Relaxed structures from a DFT study of Si on Hf's site in free-standing monolayer 1T-HfS2

They can include metastable forms and reference structures, such as a clean host or a free molecule. Learned potentials proposed many of the starting structures, and made any amorphous part.

A slab (Hf35S72Si, charge -2), relaxed in HSE06:
108
Lattice="21.8967 0 0 -10.9484 18.9631 0 0 0 19" pbc="T T F"
S 5.475 1.046 8.045
S 16.421 1.046 8.044
S 3.644 4.218 8.044
S 7.301 4.215 8.037
S 10.948 4.211 8.04
S 14.596 4.215 8.037
S 18.252 4.218 8.043
S 9.121 7.377 8.04
S 12.776 7.377 8.04
S 10.948 10.533 8.038
S 9.117 13.698 8.046
S 12.779 13.698 8.046
S 9.122 1.041 8.059
S 12.774 1.041 8.059
S 0 4.238 8.059
S -1.813 7.377 8.087
S 1.813 7.377 8.087
S 5.463 7.38 8.058
S 16.434 7.38 8.058
S -3.639 10.541 8.083
S 0 10.537 8.095
S 3.639 10.541 8.083
S 7.289 10.543 8.059
S 14.608 10.543 8.059
S -5.466 13.705 8.089
S -1.823 13.695 8.096
S 1.823 13.695 8.096
S 5.466 13.705 8.089
S -7.278 16.844 8.061
S -3.653 16.844 8.089
S 0 16.844 8.084
S 3.653 16.845 8.088
S 7.278 16.844 8.061
S 1.746 1.008 8.155
S 20.151 1.008 8.155
S 10.948 16.946 8.156
Si 0 -0.001 9.501
Hf 3.593 0 9.502
Hf 7.263 0 9.5
Hf 10.948 0 9.5
Hf 14.634 0 9.501
Hf 18.303 0 9.502
Hf -1.797 3.112 9.501
Hf 1.796 3.112 9.501
Hf 5.439 3.14 9.456
Hf 16.457 3.141 9.456
Hf 9.112 3.153 9.471
Hf 12.784 3.153 9.471
Hf -3.631 6.29 9.499
Hf 0 6.281 9.543
Hf 3.631 6.29 9.499
Hf 7.287 6.315 9.47
Hf 10.948 6.321 9.466
Hf 14.61 6.316 9.47
Hf -5.474 9.482 9.499
Hf -1.826 9.468 9.528
Hf 1.826 9.468 9.528
Hf 5.474 9.482 9.5
Hf 9.122 9.495 9.471
Hf 12.774 9.495 9.471
Hf -3.661 12.648 9.529
Hf 0 12.642 9.533
Hf 3.662 12.648 9.529
Hf -7.317 12.673 9.501
Hf 7.317 12.673 9.501
Hf 10.948 12.682 9.458
Hf -5.508 15.822 9.545
Hf -1.836 15.81 9.529
Hf 1.836 15.81 9.529
Hf 5.509 15.823 9.545
Hf -9.152 15.851 9.504
Hf 9.151 15.852 9.504
S 0 2.016 10.848
S -9.202 17.955 10.85
S 9.202 17.955 10.849
S 3.671 2.12 10.943
S 7.296 2.119 10.912
S 10.948 2.119 10.916
S 14.601 2.119 10.912
S 18.225 2.12 10.942
S 5.482 5.259 10.912
S 9.125 5.269 10.904
S 12.772 5.269 10.903
S 16.414 5.259 10.911
S -3.66 8.421 10.94
S 3.66 8.421 10.94
S 7.309 8.422 10.916
S 10.948 8.426 10.904
S 14.588 8.422 10.916
S -5.485 11.583 10.941
S 5.485 11.583 10.941
S 9.135 11.585 10.913
S 12.762 11.585 10.913
S 10.948 14.724 10.945
S -1.826 17.922 10.941
S 1.826 17.922 10.941
S -1.832 5.267 10.956
S 1.831 5.266 10.956
S 0 8.431 10.961
S -1.827 11.586 10.959
S 1.827 11.586 10.959
S -7.303 14.744 10.958
S -3.647 14.747 10.963
S 3.647 14.747 10.963
S 7.303 14.744 10.958
S 0 14.752 10.96
S -5.472 17.916 10.958
S 5.472 17.916 10.958

A slab (Hf35S72Si, charge +2), relaxed in HSE06:
108
Lattice="21.8967 0 0 -10.9484 18.9631 0 0 0 19" pbc="T T F"
S 19.687 1.094 7.615
S 18.049 4.333 7.921
S 16.237 1.07 8.096
S 0.153 4.216 8.056
S -1.832 7.417 8.135
S 14.512 4.239 8.242
S 3.838 4.276 8.228
S 1.903 7.4 8.216
S 16.37 7.403 8.232
S 0.006 10.567 8.234
S 7.343 16.73 8.176
S 12.711 1.068 8.327
S 5.536 7.388 8.335
S 12.739 7.382 8.346
S 3.684 10.546 8.28
S 7.329 10.529 8.33
S 14.571 10.545 8.323
S -3.674 10.565 8.263
S -5.499 13.723 8.34
S -1.842 13.726 8.309
S 1.816 13.713 8.282
S 5.486 13.68 8.275
S 9.158 13.676 8.317
S -0.03 16.879 8.338
S 3.614 16.854 8.26
S 1.67 1.11 8.359
S 5.427 1.061 8.423
S 9.086 1.078 8.401
S 7.318 4.219 8.418
S 10.918 4.226 8.384
S 9.131 7.373 8.395
S 10.948 10.532 8.371
S 12.766 13.7 8.361
S -7.343 16.911 8.429
S -3.678 16.888 8.376
S 10.997 17.074 8.521
Hf 19.906 3.12 8.925
Hf 18.224 0.079 9.228
Hf 16.37 3.171 9.548
Hf 2.067 3.389 9.536
Hf -0.032 6.321 9.515
Hf -3.638 6.318 9.577
Hf -1.82 9.485 9.637
Hf 14.603 6.326 9.719
Hf 3.695 6.447 9.733
Hf -5.463 9.459 9.703
Hf 1.809 9.505 9.654
Hf 5.487 9.522 9.749
Hf -3.636 12.632 9.734
Hf 0.001 12.649 9.712
Hf 7.271 12.628 9.731
Hf 3.64 12.661 9.7
Hf 9.048 15.714 9.725
Hf 1.815 15.805 9.73
Hf 5.448 15.835 9.663
Hf 3.649 18.955 9.709
Hf 10.964 0.002 9.792
S 0.228 1.428 9.844
Hf 12.767 3.16 9.77
Hf 7.331 6.35 9.848
Hf 10.967 6.326 9.832
Hf 9.137 9.478 9.816
Hf 12.778 9.466 9.794
Hf 10.943 12.604 9.826
Hf 14.626 12.586 9.781
Hf 12.835 15.673 9.833
Hf -5.452 15.779 9.786
Hf -1.819 15.798 9.777
Hf -3.609 18.96 9.83
Hf 3.734 0.008 9.879
Hf 5.565 3.196 9.881
Hf 9.157 3.177 9.858
Si 10.955 18.248 10.287
S 18.447 2.117 10.711
S -1.813 5.041 10.756
S 16.492 5.214 11.034
S -0.013 8.366 11.032
S 5.586 17.988 10.972
S 14.688 2.126 11.106
S 1.781 5.279 11.051
S -3.615 8.367 11.065
S -1.817 11.553 11.127
S 1.822 11.578 11.125
S 3.672 14.768 11.132
S 9.066 17.97 11.145
S 10.981 2.103 11.247
S 3.552 2.188 11.169
S 5.44 5.314 11.234
S 12.821 5.266 11.205
S 10.963 8.441 11.25
S 14.638 8.409 11.174
S 3.622 8.468 11.164
S 7.281 8.466 11.236
S -5.452 11.563 11.176
S 5.463 11.62 11.175
S 9.095 11.611 11.218
S 12.79 11.584 11.226
S -3.653 14.735 11.203
S 0.008 14.735 11.175
S 7.273 14.782 11.16
S 10.911 14.75 11.201
S -1.833 17.898 11.239
S 1.846 17.907 11.178
S 7.299 2.103 11.291
S 9.136 5.283 11.28
S -7.277 14.725 11.251
S -5.509 17.913 11.282
S -9.183 17.838 11.385

A slab (Hf35S72Si, charge +1, net moment 1 μB), relaxed in HSE06:
108
Lattice="21.8967 0 0 -10.9484 18.9631 0 0 0 19" pbc="T T F"
S 5.435 1.036 8.049
S 9.114 1.043 8.048
S 3.618 4.19 8.043
S 7.293 4.211 8.034
S 10.954 4.214 8.045
S 5.461 7.374 8.044
S 9.126 7.382 8.044
S 12.79 1.046 8.06
S 16.463 1.042 8.074
S -0.005 4.214 8.071
S 14.61 4.214 8.062
S 18.273 4.195 8.07
S -1.824 7.367 8.083
S 1.813 7.367 8.066
S 12.782 7.382 8.061
S 16.436 7.373 8.078
S -3.651 10.537 8.081
S -0.005 10.533 8.068
S 3.646 10.54 8.06
S 7.301 10.556 8.058
S 10.954 10.551 8.066
S 14.602 10.552 8.08
S -5.483 13.705 8.088
S -1.831 13.696 8.07
S 1.827 13.699 8.066
S 5.483 13.713 8.08
S 9.138 13.742 8.083
S 12.764 13.736 8.085
S -7.31 16.851 8.088
S -3.666 16.85 8.071
S 0.001 16.852 8.063
S 3.668 16.856 8.08
S 7.311 16.858 8.101
S 1.656 0.954 8.161
S 20.234 0.957 8.174
S 10.947 17.044 8.192
Hf 3.612 0 9.506
Hf 7.284 0 9.486
Hf 10.948 0 9.485
Hf 14.613 0 9.505
Hf 18.284 0.001 9.528
Hf -1.809 3.133 9.509
Hf 1.807 3.133 9.494
Hf 5.457 3.15 9.464
Hf 9.118 3.158 9.467
Hf 12.778 3.158 9.484
Hf 16.438 3.151 9.497
Hf -3.643 6.309 9.515
Hf 0 6.304 9.515
Hf 3.643 6.309 9.482
Hf 7.295 6.317 9.466
Hf 10.948 6.321 9.479
Hf 14.602 6.317 9.498
Hf -5.474 9.482 9.514
Hf -1.823 9.477 9.511
Hf 1.823 9.477 9.496
Hf 5.474 9.481 9.482
Hf 9.125 9.486 9.483
Hf 12.772 9.487 9.5
Hf -3.653 12.647 9.513
Hf 0 12.643 9.499
Hf 3.653 12.646 9.5
Hf -7.305 12.654 9.519
Hf 7.306 12.654 9.503
Hf 10.948 12.66 9.509
Hf -9.139 15.829 9.539
Hf -5.489 15.813 9.524
Hf -1.83 15.805 9.5
Hf 1.829 15.805 9.501
Hf 5.488 15.813 9.53
Hf 9.137 15.831 9.548
Si -10.946 18.961 9.516
S 0.005 1.919 10.85
S 3.652 2.112 10.922
S 7.289 2.11 10.904
S 10.942 2.109 10.91
S 14.601 2.108 10.928
S 18.25 2.112 10.947
S 1.823 5.236 10.935
S 5.472 5.258 10.901
S 9.117 5.263 10.903
S 12.768 5.264 10.92
S 16.424 5.259 10.935
S -3.647 8.418 10.945
S 0.005 8.424 10.938
S 3.653 8.414 10.917
S 7.297 8.42 10.908
S 10.942 8.424 10.921
S 14.594 8.424 10.936
S -5.48 11.593 10.947
S -1.822 11.588 10.939
S 1.826 11.585 10.929
S 5.48 11.585 10.926
S 9.122 11.586 10.93
S 12.769 11.59 10.941
S 3.646 14.746 10.941
S -3.648 14.753 10.943
S -0.001 14.75 10.93
S -5.5 17.924 10.942
S -1.834 17.918 10.921
S 1.827 17.915 10.927
S -9.284 18.01 10.868
S 9.29 18.008 10.877
S -1.812 5.235 10.951
S 10.95 14.741 10.966
S -7.315 14.77 10.966
S 7.314 14.76 10.965
S 5.498 17.919 10.958

A slab (Hf35S72Si, charge +1, net moment 1 μB), relaxed in HSE06:
108
Lattice="21.8967 0 0 -10.9484 18.9631 0 0 0 19" pbc="T T F"
S 16.446 1.049 7.825
S 12.773 1.068 7.831
S 20.125 1.058 7.767
S 18.263 4.214 7.846
S 3.654 16.849 7.831
S -0.015 16.855 7.846
S 1.864 1.011 7.901
S 9.115 1.066 7.873
S 0.025 4.202 7.909
S 3.651 4.191 7.921
S 7.28 4.223 7.918
S 10.94 4.243 7.874
S 14.602 4.239 7.854
S -1.825 7.371 7.884
S 1.846 7.359 7.903
S 5.471 7.37 7.923
S 9.118 7.409 7.932
S 12.769 7.42 7.914
S 16.426 7.394 7.891
S -3.662 10.548 7.907
S 0 10.522 7.875
S 3.663 10.518 7.898
S 7.311 10.547 7.944
S -1.846 13.692 7.886
S 1.826 13.68 7.854
S 5.5 13.671 7.899
S -3.7 16.843 7.933
S 7.354 16.797 7.933
S 5.402 1.012 8.019
S 10.949 10.611 7.999
S 14.583 10.592 7.964
S -5.51 13.737 7.988
S 9.15 13.768 8.047
S 12.756 13.888 8.179
S -7.403 16.862 8.193
S 10.907 17.287 8.633
Si 0.01 0.488 8.807
Hf 14.569 0.012 9.243
Hf 7.304 0.011 9.325
Hf 10.94 0.004 9.28
Hf 9.133 3.17 9.316
Hf 12.769 3.176 9.278
Hf 16.408 3.166 9.274
Hf 20.027 3.221 9.292
Hf 0.005 6.335 9.3
Hf 10.949 6.336 9.332
Hf 14.592 6.336 9.316
Hf -3.67 6.353 9.311
Hf -1.825 9.49 9.317
Hf 1.819 9.484 9.319
Hf -0.009 12.643 9.292
Hf 3.632 12.632 9.307
Hf -1.819 15.808 9.31
Hf 1.805 15.799 9.266
Hf 5.42 15.783 9.272
Hf 7.235 18.925 9.285
Hf 5.497 3.138 9.375
Hf 1.879 3.206 9.356
Hf 3.674 6.333 9.366
Hf 7.308 6.322 9.363
Hf -5.484 9.509 9.353
Hf 5.475 9.477 9.363
Hf 9.138 9.495 9.399
Hf 12.771 9.503 9.387
Hf -3.651 12.643 9.355
Hf 7.29 12.608 9.385
Hf -7.315 12.677 9.434
Hf 10.972 12.687 9.492
Hf -5.442 15.8 9.463
Hf 8.998 15.747 9.591
Hf -7.279 18.9 9.685
Hf -9.033 15.911 9.894
S -0.026 1.762 10.542
S 10.971 2.106 10.72
S 14.606 2.099 10.695
S 18.251 2.096 10.688
S -1.818 5.236 10.745
S 12.785 5.257 10.74
S 16.429 5.25 10.726
S -0.003 8.421 10.749
S 1.816 11.592 10.741
S 0.018 14.75 10.724
S 3.625 14.758 10.722
S -1.779 17.913 10.737
S 1.845 17.913 10.693
S 5.462 17.918 10.712
S 7.333 2.114 10.779
S 1.798 5.255 10.782
S 5.478 5.276 10.793
S 9.139 5.264 10.768
S -3.636 8.414 10.759
S 3.634 8.428 10.782
S 7.289 8.429 10.799
S 10.955 8.419 10.805
S 14.612 8.416 10.78
S -5.442 11.575 10.811
S -1.803 11.584 10.755
S 5.442 11.595 10.786
S -3.582 14.738 10.81
S 3.634 2.199 10.858
S 9.087 11.588 10.851
S 12.787 11.577 10.874
S 7.166 14.744 10.875
S -5.325 17.908 10.901
S 8.974 17.915 10.878
S -7.163 14.688 11.014
S 10.869 14.749 10.997
S -8.837 17.911 11.233

A slab (Hf35S72Si, charge +1, net moment 1 μB), relaxed in HSE06:
108
Lattice="21.8967 0 0 -10.9484 18.9631 0 0 0 19" pbc="T T F"
S 16.439 1.045 7.812
S 20.13 1.042 7.76
S 12.77 1.061 7.818
S 14.6 4.232 7.836
S 18.262 4.206 7.831
S 1.821 13.676 7.837
S -0.02 16.849 7.838
S 3.652 16.846 7.817
S 1.866 1 7.9
S 9.11 1.055 7.862
S 0.025 4.188 7.898
S 3.647 4.177 7.905
S 7.276 4.21 7.894
S 10.939 4.234 7.851
S 1.841 7.35 7.878
S -1.827 7.365 7.868
S 5.468 7.362 7.89
S 9.118 7.404 7.898
S 12.77 7.417 7.889
S 16.426 7.391 7.875
S -3.664 10.546 7.898
S -0.005 10.518 7.858
S 3.659 10.514 7.867
S 7.312 10.547 7.911
S -1.85 13.687 7.881
S 5.501 13.669 7.874
S -3.705 16.835 7.935
S 7.359 16.793 7.916
S 5.399 1 8.016
S 10.953 10.611 7.975
S 14.585 10.592 7.952
S -5.51 13.735 7.99
S 9.153 13.77 8.033
S 12.759 13.887 8.176
S -7.402 16.856 8.201
S 10.911 17.277 8.632
Si 0.013 0.474 8.802
Hf 14.564 0.006 9.234
Hf 7.304 0.004 9.323
Hf 10.937 -0.001 9.269
Hf 1.879 3.198 9.348
Hf 9.132 3.165 9.296
Hf 12.767 3.172 9.26
Hf 16.406 3.165 9.262
Hf 20.023 3.214 9.281
Hf 0.004 6.327 9.281
Hf 3.673 6.329 9.339
Hf 7.307 6.318 9.327
Hf 10.948 6.332 9.302
Hf 14.589 6.331 9.294
Hf 18.225 6.348 9.295
Hf -5.485 9.505 9.341
Hf -1.825 9.484 9.302
Hf 1.819 9.478 9.293
Hf 5.476 9.475 9.326
Hf -0.009 12.637 9.28
Hf 3.634 12.627 9.281
Hf -1.819 15.801 9.306
Hf 1.807 15.792 9.251
Hf 5.425 15.778 9.253
Hf 7.229 18.921 9.262
Hf 5.497 3.133 9.36
Hf 9.136 9.491 9.365
Hf 12.771 9.499 9.366
Hf -3.652 12.638 9.353
Hf 7.294 12.608 9.361
Hf -7.317 12.673 9.432
Hf 10.972 12.682 9.474
Hf -5.443 15.795 9.471
Hf 9.01 15.752 9.579
Hf -7.277 18.896 9.688
Hf -9.036 15.909 9.9
S -0.035 1.749 10.534
S 10.968 2.104 10.704
S 14.603 2.095 10.681
S 18.247 2.091 10.673
S -1.819 5.23 10.729
S 16.426 5.247 10.71
S 9.137 5.263 10.739
S 12.78 5.255 10.717
S -3.636 8.405 10.745
S 0.001 8.414 10.728
S -1.8 11.574 10.745
S 1.821 11.583 10.719
S 0.022 14.743 10.714
S 3.627 14.75 10.701
S -1.776 17.909 10.732
S 1.845 17.906 10.682
S 5.464 17.91 10.698
S 7.334 2.115 10.766
S 1.8 5.254 10.763
S 5.48 5.277 10.767
S 3.637 8.424 10.751
S 7.287 8.423 10.763
S 10.949 8.413 10.776
S 14.607 8.409 10.761
S -5.443 11.565 10.806
S 5.442 11.586 10.756
S 9.083 11.578 10.825
S -3.578 14.73 10.811
S 3.634 2.199 10.852
S 12.78 11.566 10.861
S 7.165 14.738 10.853
S -5.321 17.905 10.905
S 8.91 17.897 10.91
S -7.164 14.679 11.016
S 10.864 14.737 10.992
S -8.833 17.906 11.24

A slab (Hf35S72Si, charge +2), relaxed in HSE06:
108
Lattice="21.8967 0 0 -10.9484 18.9631 0 0 0 19" pbc="T T F"
S 20.131 1.118 7.613
S 16.456 1.047 7.728
S 18.222 4.238 7.749
S 1.815 13.68 7.738
S 3.651 16.858 7.728
S 1.883 0.989 7.847
S 9.106 1.055 7.832
S 12.783 1.063 7.776
S 0.037 4.214 7.789
S 3.681 4.184 7.835
S 10.942 4.228 7.838
S 14.6 4.227 7.808
S 5.49 7.347 7.834
S -1.844 7.382 7.776
S 1.856 7.356 7.783
S 16.398 7.401 7.834
S -0.013 10.524 7.762
S 3.67 10.5 7.779
S -3.691 10.555 7.838
S 5.511 13.648 7.789
S -1.872 13.696 7.809
S -0.03 16.858 7.769
S 7.281 4.197 7.874
S 9.129 7.387 7.891
S 12.765 7.411 7.889
S 7.328 10.498 7.857
S -3.738 16.835 7.904
S 7.399 16.769 7.85
S 5.366 0.973 8.028
S 10.96 10.598 7.989
S 14.562 10.596 7.951
S -5.545 13.747 7.979
S 9.167 13.685 7.974
S 12.759 13.919 8.26
S -7.5 16.842 8.294
Si -0.004 0.711 8.709
Hf 5.384 15.766 9.14
Hf 7.216 18.954 9.128
Hf 14.558 0.002 9.186
Hf 12.768 3.165 9.237
Hf 16.402 3.183 9.221
Hf -1.885 3.288 9.159
Hf -3.677 6.376 9.222
Hf 0.006 6.359 9.17
Hf -1.83 9.497 9.215
Hf 1.812 9.484 9.193
Hf -0.019 12.636 9.183
Hf 3.617 12.613 9.172
Hf -1.819 15.802 9.244
Hf 1.792 15.785 9.161
S 10.724 17.531 9.157
Hf -0.014 18.961 9.223
Hf 7.301 0.008 9.298
Hf 5.501 3.128 9.336
Hf 1.9 3.249 9.261
Hf 9.134 3.158 9.28
Hf 3.678 6.334 9.268
Hf 7.309 6.302 9.31
Hf 10.949 6.313 9.304
Hf 14.585 6.33 9.279
Hf 5.462 9.44 9.267
Hf -5.485 9.504 9.31
Hf 7.254 12.515 9.293
Hf -3.655 12.636 9.295
Hf 9.14 9.458 9.366
Hf 12.769 9.477 9.381
Hf 14.586 12.646 9.44
Hf 10.98 12.641 9.507
Hf 8.882 15.573 9.491
Hf -5.423 15.792 9.462
Hf -7.273 18.884 9.77
Hf -8.96 15.847 10.085
S -0.045 1.89 10.471
S 14.629 2.077 10.636
S 18.298 2.054 10.573
S -1.814 5.258 10.635
S 0.001 8.425 10.633
S 1.817 11.587 10.621
S 0.029 14.736 10.632
S 3.63 14.744 10.602
S 1.863 17.886 10.616
S 5.526 17.905 10.592
S 9.289 17.858 10.646
S 7.332 2.109 10.745
S 10.978 2.085 10.675
S 9.131 5.248 10.731
S 12.792 5.236 10.705
S 16.452 5.239 10.668
S 1.789 5.282 10.676
S 5.46 5.279 10.728
S -3.621 8.414 10.685
S 3.617 8.428 10.678
S 7.264 8.413 10.736
S -1.791 11.578 10.667
S 5.41 11.571 10.686
S -1.764 17.895 10.685
S 3.601 2.234 10.816
S 10.944 8.394 10.784
S 14.624 8.396 10.752
S -5.421 11.559 10.783
S 9.046 11.56 10.807
S -3.565 14.725 10.77
S 7.108 14.686 10.796
S 12.783 11.545 10.884
S -5.29 17.895 10.909
S 10.798 14.748 10.965
S -7.102 14.634 11.09
S -8.738 17.876 11.387

A slab (Hf35S72Si), relaxed in HSE06:
108
Lattice="21.8967 0 0 -10.9484 18.9631 0 0 0 19" pbc="T T F"
S 19.974 1.106 7.904
S 16.348 1.062 8.043
S 18.199 4.266 8.041
S 0.056 4.216 8.075
S 3.644 4.168 8.146
S 14.554 4.234 8.111
S -1.827 7.383 8.142
S 1.827 7.367 8.149
S 5.477 13.692 8.149
S 9.156 13.716 8.141
S 3.637 16.848 8.145
S 7.319 16.801 8.075
S 5.459 1.03 8.198
S 9.102 1.038 8.199
S 12.746 1.045 8.157
S 7.29 4.2 8.178
S 10.925 4.213 8.164
S 5.467 7.362 8.156
S 9.115 7.374 8.165
S 12.758 7.387 8.161
S 16.413 7.395 8.153
S -3.652 10.544 8.194
S -0.006 10.537 8.176
S 3.647 10.532 8.161
S 7.301 10.541 8.154
S 10.951 10.542 8.173
S 14.597 10.555 8.194
S -5.473 13.701 8.228
S -1.831 13.696 8.211
S 1.816 13.694 8.177
S 12.782 13.715 8.192
S -7.278 16.842 8.222
S -3.656 16.848 8.231
S -0.013 16.847 8.197
S 1.667 0.877 8.306
S 11.019 17.076 8.304
Hf 18.314 0.058 9.335
Hf 20.053 3.068 9.334
Hf 16.421 3.157 9.481
Hf 3.664 0 9.628
Hf 10.962 -0.001 9.618
Hf 14.627 0.002 9.573
Hf 1.812 3.146 9.566
Hf 5.467 3.154 9.619
Hf 9.121 3.157 9.613
Hf 12.773 3.155 9.574
Hf -0.029 6.284 9.56
Hf 3.637 6.312 9.573
Hf 7.296 6.315 9.597
Hf 10.948 6.317 9.597
Hf 14.599 6.317 9.572
Hf 18.256 6.289 9.569
Hf -1.826 9.467 9.609
Hf 1.817 9.467 9.59
Hf 5.47 9.481 9.585
Hf 9.123 9.481 9.595
Hf 12.771 9.48 9.609
Hf 16.427 9.464 9.613
Hf -3.645 12.636 9.649
Hf 0.006 12.634 9.627
Hf 3.655 12.649 9.59
Hf 10.946 12.646 9.614
Hf 7.297 12.653 9.571
Hf 1.833 15.804 9.611
Hf 5.488 15.84 9.561
Hf 9.127 15.816 9.561
Hf 12.778 15.783 9.623
Hf -7.289 12.632 9.65
Hf -5.475 15.799 9.676
Hf -1.821 15.796 9.652
Hf -3.64 18.953 9.656
Si -10.724 18.832 9.792
S -0.056 1.887 10.82
S 9.282 18.061 10.819
S 18.264 2.093 10.858
S -1.828 5.168 10.925
S 5.555 17.955 10.927
S 3.631 2.115 11.036
S 10.957 2.114 11.037
S 14.625 2.119 10.976
S 1.796 5.215 11.005
S 16.422 5.233 10.974
S 5.455 5.269 11.025
S 9.116 5.272 11.036
S 12.774 5.263 11.014
S -3.649 8.398 11.026
S 0.004 8.389 11.015
S 3.648 8.404 11.016
S 7.29 8.429 11.022
S 10.938 8.427 11.034
S 14.592 8.412 11.032
S 1.843 11.573 11.033
S 5.491 11.596 11.015
S 9.11 11.599 11.022
S 3.681 14.758 11.015
S 7.328 14.794 11.003
S 10.928 14.754 11.031
S 1.848 17.917 11.03
S 7.291 2.114 11.058
S -5.479 11.576 11.071
S -1.813 11.566 11.06
S 12.76 11.586 11.053
S -3.638 14.737 11.093
S 0.022 14.742 11.061
S -7.319 14.758 11.093
S -9.189 17.942 11.094
S -5.496 17.914 11.096
S -1.819 17.912 11.076

A slab (Hf35S72Si), relaxed in HSE06:
108
Lattice="21.8967 0 0 -10.9484 18.9631 0 0 0 19" pbc="T T F"
S 9.127 1.062 7.841
S 1.824 0.991 7.865
S 5.414 1.014 7.942
S 20.057 0.987 7.886
S 12.783 1.059 7.856
S -0.005 4.171 7.923
S 3.629 4.175 7.885
S 7.286 4.226 7.873
S 10.952 4.241 7.862
S 14.616 4.219 7.885
S 18.264 4.168 7.898
S -1.831 7.344 7.887
S 1.832 7.349 7.891
S 5.464 7.377 7.901
S 9.122 7.421 7.909
S 12.775 7.416 7.906
S 16.433 7.367 7.893
S -3.657 10.526 7.884
S 0.005 10.513 7.87
S 3.662 10.535 7.909
S 14.584 10.576 7.937
S -5.501 13.713 7.94
S -1.829 13.677 7.866
S 1.844 13.68 7.888
S -3.677 16.83 7.883
S 0.01 16.842 7.85
S 3.688 16.829 7.921
S 16.484 1.009 7.976
S 7.309 10.584 7.96
S 10.945 10.631 7.992
S 5.502 13.72 7.982
S 9.141 13.863 8.145
S 12.745 13.859 8.123
S -7.364 16.848 8.097
S 7.357 16.85 8.138
S 10.941 17.176 8.417
Si -0.002 0.352 8.804
Hf 7.307 0 9.269
Hf 14.591 0 9.303
Hf 5.491 3.131 9.313
Hf 16.405 3.13 9.336
Hf 1.863 3.165 9.335
Hf 9.13 3.166 9.28
Hf 12.767 3.166 9.29
Hf 20.032 3.166 9.348
Hf 0 6.308 9.304
Hf 3.671 6.323 9.332
Hf 7.305 6.326 9.323
Hf 10.949 6.342 9.313
Hf 14.592 6.326 9.323
Hf 18.226 6.324 9.333
Hf -5.486 9.499 9.334
Hf -1.824 9.474 9.305
Hf 1.824 9.474 9.316
Hf -3.651 12.635 9.322
Hf 0 12.637 9.295
Hf -1.818 15.8 9.287
Hf 1.817 15.8 9.313
Hf 0.001 18.959 9.275
Hf 5.486 9.499 9.357
Hf 9.132 9.516 9.382
Hf 12.765 9.516 9.371
Hf 3.651 12.635 9.358
Hf 7.324 12.68 9.433
Hf 14.573 12.68 9.4
Hf -5.45 15.793 9.401
Hf 10.948 12.728 9.487
Hf 5.448 15.793 9.451
Hf -7.283 18.891 9.574
Hf 7.284 18.892 9.615
Hf -9.063 15.926 9.772
Hf 9.065 15.928 9.802
S 0.004 1.679 10.53
S 7.321 2.105 10.727
S 10.944 2.107 10.713
S 5.479 5.259 10.748
S 9.128 5.26 10.736
S 12.768 5.265 10.74
S -0.004 8.407 10.741
S -1.814 11.571 10.737
S -0.009 14.736 10.731
S -1.806 17.908 10.709
S 1.794 17.912 10.729
S 14.571 2.113 10.75
S 3.652 2.167 10.803
S 18.249 2.177 10.829
S -1.806 5.231 10.767
S 1.807 5.225 10.762
S 16.418 5.269 10.756
S -3.638 8.412 10.752
S 3.635 8.404 10.763
S 7.293 8.417 10.779
S 10.952 8.421 10.787
S 14.608 8.425 10.768
S -5.443 11.573 10.779
S 1.802 11.568 10.754
S 5.444 11.567 10.811
S -3.592 14.73 10.769
S 3.583 14.729 10.807
S -5.339 17.905 10.829
S 9.112 11.58 10.867
S 12.799 11.583 10.852
S -7.171 14.702 10.935
S 5.337 17.911 10.871
S 7.181 14.7 10.974
S 10.959 14.758 11.046
S -8.847 17.913 11.125
S 8.854 17.913 11.159
